Relaxed structures from a DFT study of interstitial H in a stack of monoclinic HfO2(001) between TaN(001) electrodes

They can include metastable forms and reference structures, such as a clean host or a free molecule. Learned potentials proposed many of the starting structures, and made any amorphous part.

A periodic cell (HHf60N65O120Ta65), relaxed in r2SCAN:
311
Lattice="11.465 0 0 0.1213 11.555 0 -0.4724 -0.1275 27.6599" pbc="T T T"
N 8.984 0.039 0.045
Ta 11.201 0.194 0.046
Ta 1.863 2.953 0.035
Ta 5.211 8.224 0.004
N 0.506 9.721 0.002
Ta 2.703 10.303 0.003
Ta 6.764 11.178 0.011
Ta 8.759 2.314 0.052
Ta 5.973 3.821 0.092
N 1.09 5.069 0.094
Ta 3.175 5.807 0.135
Ta 7.541 6.781 0.098
Ta 0.918 7.322 0.132
N 7.308 8.949 0.07
Ta 9.752 9.496 0.103
N 8.136 4.46 0.177
Ta 10.292 4.728 0.152
N 3.005 8.003 0.225
Ta 2.149 0.895 2.03
Ta 6.197 1.717 1.956
Ta 10.696 2.727 2.047
Ta 3.799 3.38 2.039
Ta 4.655 10.862 1.958
Ta 5.574 6.36 2.054
Ta 10.19 7.224 2.103
N 11.37 0.525 2.161
N 8.457 2.032 2.199
N 1.543 3.112 2.183
N 6.002 4.037 2.224
N 10.397 5.017 2.245
Ta 1.173 5.492 2.175
N 3.481 5.556 2.225
N 7.864 6.729 2.164
N 5.035 8.644 2.199
N 9.369 9.305 2.165
Ta 0.193 9.721 2.156
N 2.485 10.19 2.174
N 6.925 11.131 2.173
Ta 9.315 11.49 2.196
Ta 8.239 4.216 2.338
N 0.869 7.721 2.339
Ta 3.039 7.78 2.305
Ta 7.162 8.839 2.25
N 4.183 1.337 2.618
N 4.692 10.614 4.225
N 1.935 0.933 4.291
N 6.362 1.813 4.31
N 10.905 2.594 4.305
N 3.87 3.586 4.314
Ta 10.198 4.604 4.329
N 8.087 5.019 4.263
N 0.945 5.089 4.269
N 5.549 6.23 4.346
Ta 7.686 7.003 4.271
N 10.022 7.274 4.286
N 7.469 9.239 4.297
Ta 9.718 9.543 4.278
N 0.486 9.749 4.316
N 8.819 0.063 4.39
Ta 11.104 0.415 4.397
Ta 8.576 2.233 4.389
Ta 1.765 3.037 4.401
Ta 6.223 3.924 4.359
Ta 3.297 5.807 4.383
Ta 5.297 8.422 4.387
Ta 2.595 10.426 4.372
Ta 0.81 7.413 4.507
N 3.028 8.168 4.461
Ta 6.732 11.233 4.516
Ta 4.226 1.276 4.648
H 1.954 6.504 5.629
Ta 8.211 4.364 6.277
N 10.387 4.636 6.441
N 8.042 6.672 6.426
Ta 7.31 8.779 6.366
N 0.246 0.692 6.483
N 1.497 3.029 6.505
Ta 3.609 3.913 6.525
N 6.028 4.081 6.522
Ta 1.024 5.159 6.471
Ta 10.175 6.9 6.471
N 0.569 8.06 6.533
N 5.014 8.502 6.536
N 9.508 9.299 6.459
Ta 0.119 10.103 6.456
N 2.474 10.194 6.508
Ta 4.762 10.661 6.542
Ta 9.017 0.026 6.586
Ta 2.344 0.907 6.56
Ta 6.338 1.618 6.623
N 8.397 2.249 6.631
Ta 10.58 2.464 6.555
N 3.815 6.047 6.567
Ta 5.826 6.363 6.647
Ta 2.746 7.927 6.624
N 7.05 10.984 6.583
N 4.263 1.96 6.743
N 8.182 4.46 8.496
Ta 10.231 4.981 8.532
Ta 0.609 7.261 8.519
Ta 11.196 0.529 8.56
Ta 4.368 0.916 8.638
Ta 1.946 3.216 8.604
N 3.877 3.925 8.648
Ta 3.016 5.918 8.572
Ta 7.745 6.618 8.638
N 9.916 7.156 8.62
Ta 5.481 8.379 8.613
N 7.445 8.865 8.575
Ta 9.605 9.504 8.587
N 0.158 9.821 8.621
Ta 2.145 10.383 8.62
N 2.11 1.024 8.715
Ta 8.514 1.962 8.736
Ta 6.072 4.261 8.652
N 4.781 10.372 8.654
Ta 6.94 11.093 8.673
N 10.553 2.741 8.774
N 0.968 5.104 8.787
N 2.638 8.178 8.808
N 9.01 -0.027 8.943
N 6.345 1.771 8.906
N 5.481 6.256 8.938
O 10.085 5.04 10.576
O 0.406 7.414 10.647
O 5.224 8.248 10.65
O 9.505 8.926 10.64
O 4.209 0.059 10.735
O 0.034 1.266 10.656
O 2.389 3.092 10.675
O 6.364 4.211 10.741
O 3.15 6.199 10.732
O 1.74 10.219 10.662
O 6.91 10.71 10.685
O 7.731 6.693 10.866
Hf 2.24 8.169 10.861
Hf 10.52 3.095 11.014
Hf 5.784 6.216 11.152
Hf 9.941 6.949 11.456
Hf 3.41 1.617 11.565
Hf 5.127 10.007 11.649
Hf 7.189 2.571 11.691
Hf 8.462 10.098 11.819
Hf 2.518 4.693 11.947
Hf 0.541 11.355 11.919
O 5.221 2.169 12.185
O 0.535 4.323 12.234
O 9.984 11.276 12.194
O 3.378 9.033 12.314
O 9.187 2.789 12.611
O 4.489 5.019 12.715
O 2.195 0.482 12.776
O 7.545 0.66 13.014
O 6.767 9.651 12.958
O 9.726 5.514 13.117
O 5.687 7.182 13.076
O 2.983 2.963 13.215
O 9.05 8.381 13.16
O 0.854 9.704 13.166
O 6.913 3.648 13.451
O 2.205 6.014 13.511
O 4.64 10.868 13.499
O -0.049 1.204 13.566
Hf 0.154 5.546 13.927
Hf 9.406 0.929 13.959
Hf 4.924 3.275 14.009
Hf 2.738 10.101 14.012
Hf 7.229 7.897 14.131
Hf 8.637 4.281 14.336
Hf 4.073 6.511 14.32
Hf 10.915 8.751 14.299
Hf 1.635 1.911 14.47
Hf 6.398 11.262 14.454
O 9.885 10.598 14.694
O 0.775 3.72 14.85
O 7.72 6.066 14.804
O 3.265 8.352 14.832
O 5.435 1.525 14.894
O 9.489 2.552 15.332
O 0.363 7.162 15.338
O 2.593 0.229 15.398
O 4.968 4.881 15.353
O 7.245 9.51 15.434
O 7.957 0.499 15.671
O 3.408 2.8 15.742
O 10.272 5.082 15.656
O 5.743 7.427 15.703
O 1.219 9.691 15.665
O 9.766 8.455 16.099
O 7.51 3.906 16.186
O 2.988 6.192 16.165
O 5.283 10.859 16.221
O 0.642 1.597 16.285
Hf 11.187 3.411 16.62
Hf 6.61 5.708 16.624
Hf 2.067 8.004 16.576
Hf 8.972 10.333 16.581
Hf 4.278 1.129 16.665
Hf 8 2.132 17.035
Hf 10.334 6.713 16.994
Hf 1.268 11.312 17.022
Hf 3.441 4.437 17.054
Hf 5.79 9.058 17.052
O 10.707 11.071 17.333
O 8.335 6.381 17.426
O 3.789 8.704 17.443
O 6.02 1.746 17.52
O 1.455 4.078 17.475
O 0.761 6.996 17.943
O 3.008 0.078 18.018
O 9.896 2.371 18.008
O 5.342 4.695 18.023
O 7.68 9.319 17.971
O 1.512 9.453 18.231
O 8.311 0.233 18.255
O 10.636 4.826 18.277
O 6.083 7.152 18.333
O 3.76 2.55 18.375
O 9.97 7.685 18.834
O 0.758 0.778 18.928
O 7.645 3.165 18.887
O 3.077 5.481 18.863
O 5.416 10.12 18.867
Hf 10.216 0.489 19.209
Hf 7.975 7.414 19.241
Hf 3.407 9.761 19.207
Hf 5.643 2.833 19.321
Hf 1.061 5.151 19.264
Hf 0.249 8.418 19.587
Hf 7.148 10.819 19.61
Hf 2.464 1.571 19.724
Hf 9.402 3.812 19.669
Hf 4.809 6.117 19.704
O 10.594 10.124 19.832
O 8.465 5.609 20.086
O 3.964 7.962 20.081
O 6.206 1.103 20.217
O 1.56 3.399 20.182
O 1.182 6.791 20.527
O 7.984 9.112 20.503
O 3.514 11.428 20.613
O 10.286 2.127 20.657
O 5.7 4.446 20.683
O 1.942 9.353 20.757
O 8.716 0.094 20.853
O 10.985 4.723 20.901
O 6.523 6.981 21.005
O 4.186 2.432 21.061
O 3.635 5.758 21.501
O 10.67 8.091 21.5
O 6.107 10.535 21.494
O 1.481 1.29 21.552
O 8.274 3.425 21.613
Hf 9.686 9.838 21.734
Hf 2.739 7.606 21.781
Hf 0.417 3.046 21.927
Hf 7.404 5.238 21.89
Hf 5.11 0.801 22.029
Hf 2.11 10.958 22.137
Hf 6.436 8.721 22.165
O 0.024 10.781 22.181
Hf 8.728 1.561 22.262
Hf 10.822 6.266 22.442
Hf 4.226 4.116 22.481
O 4.504 8.168 22.754
O 2.253 3.413 23.032
O 8.891 5.997 22.95
O 8.299 8.885 22.995
O 6.848 1.351 23.075
O 1.481 6.657 23.198
O 3.975 11.194 23.218
O 5.93 5.056 23.284
O 2.265 9.094 23.265
O 10.444 1.996 23.352
O -0.033 4.477 23.39
O 9.169 11.262 23.423
O 4.561 2.229 23.704
O 1.544 0.404 24.048
O 6.138 9.431 24.09
Hf -0.284 11.442 24.11
O 3.599 5.047 24.346
O 10.792 7.093 24.316
Hf 4.08 9.381 24.423
Hf 1.599 4.973 24.53
Hf 7.926 10.12 24.644
Hf 2.719 1.855 24.651
O -0.277 9.624 24.659
Hf 1.059 8.211 24.759
Hf 6.167 1.867 25.184
Hf 5.329 5.781 25.292
O 8.226 2.28 25.543
Hf 10.203 2.776 25.491
O 1.204 3.08 25.473
Hf 9.234 6.739 25.525
O 7.228 6.449 25.616
O 4.564 7.759 25.558
O 6.715 11.414 25.578
O 5.781 3.813 25.697
O 9.821 4.763 25.689
O 2.4 9.522 25.678
O 10.524 0.691 25.793
O 8.875 8.859 25.777
O 1.542 6.491 25.898
N 1.462 0.643 27.448
Ta 3.721 1.228 27.447
N 6.041 1.644 27.416
N 4.331 10.424 27.395
N 3.402 3.532 27.46
N 4.988 5.863 27.48
N 10.513 2.539 27.561
N 9.496 6.925 27.613

A periodic cell (Hf60N65O120Ta65), relaxed in r2SCAN:
310
Lattice="11.465 0 0 0.1213 11.555 0 -0.4724 -0.1275 27.6599" pbc="T T T"
Ta 11.2 0.201 0.045
Ta 8.743 2.322 0.05
Ta 1.855 2.963 0.041
Ta 5.195 8.26 0.009
N 7.318 8.983 0.049
Ta 6.77 11.128 0.012
N 8.997 0.051 0.051
Ta 5.983 3.817 0.108
Ta 10.272 4.722 0.147
N 1.08 5.07 0.082
Ta 3.18 5.811 0.122
Ta 7.516 6.823 0.106
Ta 0.926 7.318 0.134
Ta 9.769 9.51 0.099
N 8.118 4.476 0.187
N 3.004 8.033 0.223
Ta 4.66 10.899 1.948
Ta 2.13 0.924 2.021
Ta 6.187 1.754 1.972
Ta 10.691 2.736 2.049
Ta 3.778 3.449 2.061
Ta 5.525 6.36 2.081
Ta 10.203 7.231 2.107
Ta 0.215 9.714 2.14
N 11.371 0.537 2.157
N 8.457 2.042 2.2
N 1.523 3.135 2.193
N 5.984 4.075 2.244
N 10.365 5.022 2.246
Ta 1.115 5.491 2.159
N 7.829 6.75 2.161
N 5.051 8.698 2.19
Ta 7.163 8.87 2.243
N 9.372 9.315 2.158
N 2.493 10.225 2.163
N 6.931 11.157 2.167
Ta 9.321 11.505 2.201
Ta 8.227 4.222 2.343
N 3.403 5.587 2.26
N 0.893 7.726 2.329
Ta 3.104 7.791 2.276
N 4.152 1.386 2.603
N 4.674 10.618 4.212
N 1.933 0.933 4.289
N 6.356 1.821 4.315
N 10.902 2.608 4.305
N 3.845 3.591 4.338
Ta 10.199 4.624 4.337
N 8.088 5.027 4.263
N 0.983 5.109 4.277
Ta 7.678 7.01 4.259
N 10.011 7.278 4.276
N 7.477 9.24 4.291
Ta 9.727 9.558 4.272
N 0.485 9.761 4.297
N 8.814 0.071 4.393
Ta 11.106 0.425 4.383
Ta 8.578 2.241 4.389
Ta 1.748 3.057 4.405
Ta 6.214 3.94 4.371
N 5.549 6.224 4.357
Ta 5.284 8.419 4.378
Ta 2.577 10.427 4.393
Ta 3.206 5.805 4.47
Ta 0.859 7.364 4.499
N 3.023 8.118 4.45
Ta 6.72 11.23 4.509
Ta 4.225 1.263 4.644
Ta 8.209 4.372 6.279
N 10.399 4.658 6.444
N 8.041 6.684 6.418
Ta 7.303 8.787 6.365
Ta 0.132 10.095 6.435
N 0.226 0.701 6.481
N 1.484 3.052 6.508
Ta 3.61 3.912 6.544
N 6.018 4.076 6.532
Ta 1.058 5.216 6.464
Ta 10.188 6.918 6.453
N 0.584 8.038 6.499
N 5.015 8.495 6.525
N 9.517 9.303 6.451
N 2.47 10.184 6.505
Ta 4.76 10.648 6.533
Ta 9.032 0.031 6.585
Ta 2.332 0.905 6.557
Ta 6.33 1.62 6.623
N 8.393 2.251 6.631
Ta 10.579 2.487 6.552
N 3.8 6.048 6.572
Ta 5.818 6.367 6.628
Ta 2.719 7.874 6.586
N 7.062 10.997 6.575
N 4.25 1.952 6.726
N 8.185 4.467 8.492
Ta 10.246 4.986 8.531
Ta 0.603 7.276 8.515
Ta 11.19 0.519 8.555
Ta 4.362 0.918 8.627
Ta 1.93 3.222 8.608
Ta 3.018 5.908 8.577
Ta 7.738 6.619 8.622
N 9.91 7.153 8.606
Ta 5.468 8.386 8.601
N 7.44 8.868 8.57
Ta 9.601 9.495 8.581
N 0.157 9.803 8.599
Ta 2.147 10.384 8.604
N 4.777 10.378 8.647
N 2.108 1.026 8.71
Ta 8.512 1.959 8.731
N 3.875 3.912 8.666
Ta 6.07 4.261 8.654
Ta 6.943 11.097 8.667
N 10.557 2.743 8.771
N 0.962 5.114 8.787
N 2.643 8.171 8.792
N 9.01 -0.034 8.94
N 6.343 1.774 8.901
N 5.476 6.26 8.93
O 0.023 1.256 10.649
O 10.084 5.037 10.571
O 0.4 7.415 10.649
O 5.22 8.25 10.641
O 9.502 8.924 10.632
O 1.734 10.214 10.645
O 4.209 0.065 10.727
O 2.373 3.083 10.68
O 6.367 4.215 10.742
O 3.147 6.201 10.736
O 6.907 10.711 10.68
O 7.728 6.697 10.858
Hf 2.239 8.163 10.85
Hf 10.52 3.091 11.014
Hf 5.784 6.221 11.148
Hf 9.94 6.946 11.457
Hf 3.406 1.615 11.566
Hf 5.124 10.009 11.641
Hf 7.187 2.572 11.69
Hf 8.458 10.095 11.813
Hf 2.515 4.691 11.947
Hf 0.539 11.348 11.913
O 5.219 2.17 12.181
O 0.531 4.322 12.234
O 9.982 11.269 12.193
O 3.373 9.038 12.304
O 9.185 2.787 12.608
O 4.486 5.016 12.716
O 2.192 0.477 12.77
O 7.544 0.658 13.011
O 6.764 9.649 12.952
O 9.723 5.511 13.115
O 5.684 7.182 13.072
O 2.981 2.958 13.215
O 9.047 8.38 13.155
O 0.852 9.701 13.162
O 6.911 3.645 13.451
O 2.202 6.009 13.512
O 4.638 10.868 13.493
O -0.051 1.203 13.559
Hf 0.151 5.543 13.927
Hf 9.405 0.927 13.957
Hf 4.923 3.273 14.008
Hf 2.737 10.098 14.007
Hf 7.227 7.896 14.128
Hf 8.635 4.278 14.336
Hf 4.071 6.507 14.319
Hf 10.914 8.749 14.298
Hf 1.63 1.908 14.469
Hf 6.397 11.259 14.451
O 9.886 10.597 14.694
O 7.718 6.065 14.803
O 3.262 8.349 14.826
O 5.434 1.522 14.892
O 0.773 3.717 14.85
O 9.487 2.549 15.33
O 0.361 7.16 15.337
O 2.59 0.227 15.394
O 4.967 4.878 15.353
O 7.244 9.508 15.43
O 7.955 0.496 15.67
O 3.407 2.797 15.742
O 10.27 5.079 15.656
O 5.741 7.424 15.701
O 1.217 9.688 15.661
O 9.763 8.452 16.097
O 7.508 3.904 16.186
O 2.987 6.189 16.163
O 5.281 10.856 16.216
O 0.638 1.593 16.282
Hf 11.186 3.409 16.62
Hf 6.609 5.706 16.623
Hf 2.065 8.001 16.573
Hf 8.971 10.331 16.58
Hf 4.277 1.127 16.664
Hf 7.998 2.13 17.034
Hf 10.332 6.711 16.993
Hf 5.789 9.057 17.049
Hf 1.266 11.309 17.019
Hf 3.44 4.435 17.054
O 10.705 11.068 17.333
O 8.334 6.377 17.427
O 3.788 8.702 17.44
O 6.019 1.743 17.52
O 1.454 4.074 17.476
O 0.759 6.994 17.941
O 3.006 0.076 18.014
O 9.894 2.369 18.008
O 5.342 4.694 18.023
O 7.679 9.317 17.968
O 1.511 9.45 18.229
O 8.31 0.232 18.254
O 10.635 4.824 18.278
O 6.082 7.151 18.331
O 3.76 2.548 18.377
O 9.969 7.683 18.833
O 0.757 0.777 18.927
O 7.644 3.164 18.887
O 3.076 5.479 18.862
O 5.415 10.12 18.863
Hf 10.215 0.487 19.209
Hf 7.974 7.411 19.241
Hf 3.406 9.76 19.204
Hf 5.643 2.831 19.323
Hf 1.06 5.15 19.265
Hf 0.249 8.416 19.586
Hf 7.147 10.818 19.609
Hf 2.462 1.571 19.724
Hf 9.401 3.812 19.67
Hf 4.808 6.114 19.704
O 10.592 10.121 19.831
O 8.465 5.609 20.089
O 3.963 7.961 20.08
O 6.208 1.103 20.22
O 1.56 3.4 20.185
O 1.186 6.79 20.522
O 7.983 9.109 20.502
O 3.511 11.427 20.609
O 10.284 2.128 20.656
O 5.7 4.445 20.684
O 1.941 9.352 20.754
O 8.715 0.092 20.852
O 10.983 4.724 20.905
O 6.521 6.979 21.004
O 4.187 2.431 21.065
O 3.633 5.755 21.501
O 10.672 8.088 21.503
O 6.104 10.533 21.491
O 1.481 1.292 21.551
O 8.27 3.425 21.615
Hf 9.689 9.836 21.735
Hf 2.737 7.603 21.778
Hf 0.415 3.046 21.931
Hf 7.4 5.237 21.894
Hf 5.112 0.801 22.033
Hf 2.11 10.958 22.133
Hf 6.436 8.719 22.162
O 0.023 10.788 22.173
Hf 8.724 1.56 22.261
Hf 4.225 4.116 22.485
Hf 10.816 6.262 22.451
O 4.503 8.163 22.752
O 2.253 3.409 23.041
O 8.885 5.999 22.955
O 8.299 8.883 22.994
O 6.846 1.344 23.081
O 1.478 6.659 23.2
O 3.975 11.19 23.214
O 5.928 5.057 23.291
O 2.265 9.093 23.26
O 10.439 1.997 23.351
O -0.031 4.477 23.394
O 9.168 11.262 23.421
O 4.558 2.227 23.712
O 1.545 0.407 24.045
Hf -0.406 -0.108 24.104
O 6.137 9.43 24.084
O 3.596 5.053 24.343
O 10.795 7.081 24.331
Hf 4.081 9.378 24.414
Hf 1.598 4.975 24.54
O -0.282 9.62 24.632
Hf 7.927 10.119 24.64
Hf 2.715 1.858 24.657
Hf 1.059 8.214 24.753
Hf 6.16 1.862 25.2
Hf 5.319 5.778 25.304
O 8.214 2.271 25.547
Hf 10.192 2.774 25.505
O 1.203 3.081 25.479
Hf 9.226 6.739 25.533
O 7.216 6.459 25.632
O 4.563 7.769 25.565
O 6.708 11.398 25.588
O 5.774 3.813 25.706
O 9.8 4.762 25.686
O 2.395 9.533 25.668
O 10.527 0.688 25.789
O 8.882 8.865 25.774
O 1.562 6.503 25.901
N 1.476 0.658 27.438
N 6.042 1.625 27.428
N 4.322 10.436 27.389
Ta 3.728 1.249 27.458
N 3.407 3.52 27.464
N 4.983 5.879 27.499
N 10.511 2.532 27.569
N 9.487 6.929 27.618
N 0.051 9.595 27.641
Ta 2.219 10.197 27.644
